Relaxed structures: Tl(0001) on Mo2C(111) (ζ-Fe2N structure)

The metal film is strained to fit the substrate, and the learned potential PET-MAD placed it. DFT then relaxed the substrate's upper half and the film's two nearest planes, with the rest of the film rigid.

The strained film alone (56 Tl atoms), relaxed in r2SCAN+rVV10:
56
Lattice="7.0197 0 0 -2.4947 20.9325 0 0 0 29.7947" pbc="T T F"
Tl 2.322 17.461 15.922
Tl 0.953 2.549 15.962
Tl 4.455 2.592 15.955
Tl 2.559 5.569 15.972
Tl 6.081 5.568 15.996
Tl 4.216 8.533 15.962
Tl 0.717 8.557 15.964
Tl -1.089 11.518 15.988
Tl 2.434 11.549 15.969
Tl 0.613 14.502 15.961
Tl 4.142 14.546 15.973
Tl -1.2 17.498 15.978
Tl 3.774 20.504 16.017
Tl 0.277 20.552 15.985
Tl 1.044 0.38 18.744
Tl 4.554 0.406 18.744
Tl 2.691 3.365 18.714
Tl 6.206 3.367 18.722
Tl 4.307 6.349 18.727
Tl 0.816 6.367 18.744
Tl -1.068 9.334 18.732
Tl 2.443 9.368 18.716
Tl 0.611 12.318 18.726
Tl 4.142 12.347 18.731
Tl -1.186 15.333 18.732
Tl 2.31 15.313 18.727
Tl 0.51 18.333 18.731
Tl 4.013 18.303 18.735
Tl 0.946 2.605 21.376
Tl 4.456 2.605 21.376
Tl 2.595 5.595 21.376
Tl 6.105 5.595 21.376
Tl 0.735 8.586 21.376
Tl 4.244 8.586 21.376
Tl -1.126 11.576 21.376
Tl 2.384 11.576 21.376
Tl 0.523 14.566 21.376
Tl 4.033 14.566 21.376
Tl -1.337 17.557 21.376
Tl 2.172 17.557 21.376
Tl 0.312 20.547 21.376
Tl 3.822 20.547 21.376
Tl 1.016 0.611 24.134
Tl 4.526 0.611 24.134
Tl 2.666 3.602 24.134
Tl 6.175 3.602 24.134
Tl 0.805 6.592 24.134
Tl 4.315 6.592 24.134
Tl -1.056 9.582 24.134
Tl 2.454 9.582 24.134
Tl 0.594 12.573 24.134
Tl 4.104 12.573 24.134
Tl -1.267 15.563 24.134
Tl 2.243 15.563 24.134
Tl 0.382 18.553 24.134
Tl 3.892 18.553 24.134

The substrate's slab alone (36 C and 72 Mo atoms), relaxed in r2SCAN+rVV10:
108
Lattice="7.0197 0 0 -2.4947 20.9325 0 0 0 29.7947" pbc="T T F"
Mo 2.748 0.836 5.5
Mo -0.423 7.814 5.5
Mo 3.425 14.791 5.5
Mo 5.554 0.463 6.064
C 4.188 2.102 6.064
C 2.575 5.329 6.086
Mo 2.382 7.441 6.064
C 1.017 9.079 6.064
C -0.597 12.306 6.086
Mo -0.789 14.418 6.064
C 4.865 16.057 6.064
C 3.252 19.284 6.086
Mo 4.606 5.487 6.278
Mo 1.435 12.465 6.278
Mo -1.736 19.442 6.278
Mo 0.549 5.262 6.609
Mo 4.397 12.239 6.609
Mo 1.226 19.217 6.609
C 0.608 3.217 6.891
Mo 2.688 3.382 6.91
C 4.456 10.195 6.891
Mo -0.484 10.36 6.91
C 1.284 17.172 6.891
Mo 3.365 17.337 6.91
C 6.092 6.743 7.039
C 2.92 13.72 7.039
C -0.251 20.698 7.039
Mo 5.583 3.144 7.264
Mo 2.412 10.121 7.264
Mo -0.76 17.099 7.264
Mo 0.728 1.204 7.472
Mo 4.576 8.181 7.472
Mo 1.404 15.159 7.472
Mo 3.727 0.91 8.03
Mo 0.555 7.887 8.03
Mo 4.404 14.865 8.03
Mo 2.688 6.031 8.271
Mo -0.483 13.009 8.271
Mo 3.365 19.986 8.271
Mo 5.586 5.739 8.809
Mo 2.415 12.717 8.809
Mo -0.757 19.694 8.809
Mo 0.778 3.809 9.06
Mo 4.626 10.787 9.06
Mo 1.455 17.764 9.06
C 0.285 0.193 9.286
C 5.719 3.682 9.286
C 4.134 7.17 9.286
C 2.548 10.659 9.286
C 0.962 14.148 9.286
C -0.624 17.637 9.286
Mo 3.641 3.549 9.51
Mo 0.469 10.526 9.51
Mo 4.318 17.504 9.51
Mo 5.91 1.666 9.886
Mo 2.739 8.644 9.886
Mo -0.433 15.621 9.886
C 3.816 1.528 10.081
C 2.19 4.955 10.086
C 0.645 8.505 10.081
C -0.982 11.932 10.086
C 4.493 15.483 10.081
C 2.866 18.91 10.086
Mo 1.725 1.362 10.324
Mo 5.573 8.34 10.324
Mo 2.402 15.317 10.324
Mo 0.772 6.44 10.541
Mo 4.621 13.418 10.541
Mo 1.449 20.395 10.541
Mo 3.651 6.126 11.072
Mo 0.479 13.104 11.072
Mo 4.328 20.081 11.072
Mo 5.79 4.288 11.322
Mo 2.618 11.265 11.322
Mo -0.553 18.243 11.322
Mo 1.768 3.979 11.904
Mo 5.616 10.957 11.904
Mo 2.445 17.934 11.904
Mo 3.94 2.049 12.102
Mo 0.768 9.027 12.102
Mo 4.616 16.004 12.102
C 0.254 5.432 12.305
C 4.102 12.409 12.305
C 0.931 19.387 12.305
Mo -0.189 1.81 12.451
C 1.896 1.97 12.482
Mo 3.659 8.788 12.451
C 5.744 8.947 12.482
Mo 0.487 15.765 12.451
C 2.573 15.925 12.482
Mo 5.797 6.904 12.746
Mo 2.625 13.881 12.746
Mo -0.546 20.859 12.746
Mo 1.74 6.679 13.076
Mo -1.432 13.656 13.076
Mo 2.416 20.634 13.076
C 5.338 3.104 13.291
Mo 3.96 4.729 13.29
C 3.769 6.836 13.263
C 2.166 10.082 13.291
Mo 0.788 11.706 13.29
C 0.597 13.813 13.263
C -1.005 17.059 13.291
Mo 4.637 18.684 13.29
C 4.446 20.791 13.263
Mo -0.239 4.364 13.853
Mo 3.609 11.342 13.853
Mo 0.438 18.319 13.853

The strained film alone (56 Tl atoms), relaxed in r2SCAN+rVV10:
56
Lattice="7.0197 0 0 -2.4947 20.9325 0 0 0 29.7947" pbc="T T F"
Tl 0.366 2.689 15.746
Tl 3.876 2.689 15.746
Tl 2.016 5.679 15.746
Tl 5.525 5.679 15.746
Tl 0.155 8.669 15.746
Tl 3.665 8.67 15.746
Tl 1.804 11.66 15.746
Tl 5.314 11.66 15.746
Tl -0.056 14.65 15.746
Tl 3.453 14.65 15.746
Tl -1.917 17.641 15.746
Tl 1.593 17.641 15.746
Tl -0.268 20.631 15.746
Tl 3.242 20.631 15.746
Tl 0.439 0.483 18.536
Tl 3.949 0.483 18.536
Tl 2.089 3.474 18.536
Tl 5.599 3.474 18.536
Tl 0.228 6.464 18.536
Tl 3.738 6.464 18.536
Tl 1.877 9.454 18.536
Tl 5.387 9.454 18.536
Tl 0.017 12.445 18.536
Tl 3.527 12.445 18.536
Tl 1.666 15.435 18.536
Tl 5.176 15.435 18.536
Tl -0.195 18.425 18.536
Tl 3.315 18.425 18.536
Tl 0.327 2.628 21.218
Tl 3.837 2.628 21.218
Tl 1.977 5.618 21.218
Tl 5.486 5.618 21.218
Tl 0.116 8.609 21.218
Tl 3.626 8.609 21.218
Tl 1.765 11.599 21.218
Tl 5.275 11.599 21.218
Tl -0.095 14.59 21.218
Tl 3.414 14.59 21.218
Tl -1.956 17.58 21.218
Tl 1.554 17.58 21.218
Tl -0.307 20.57 21.218
Tl 3.203 20.57 21.218
Tl 0.398 0.634 23.976
Tl 3.908 0.634 23.976
Tl 2.047 3.625 23.976
Tl 5.557 3.625 23.976
Tl 0.186 6.615 23.976
Tl 3.696 6.615 23.976
Tl 1.836 9.605 23.976
Tl 5.346 9.605 23.976
Tl -0.025 12.596 23.976
Tl 3.485 12.596 23.976
Tl 1.624 15.586 23.976
Tl 5.134 15.586 23.976
Tl -0.236 18.577 23.976
Tl 3.274 18.577 23.976
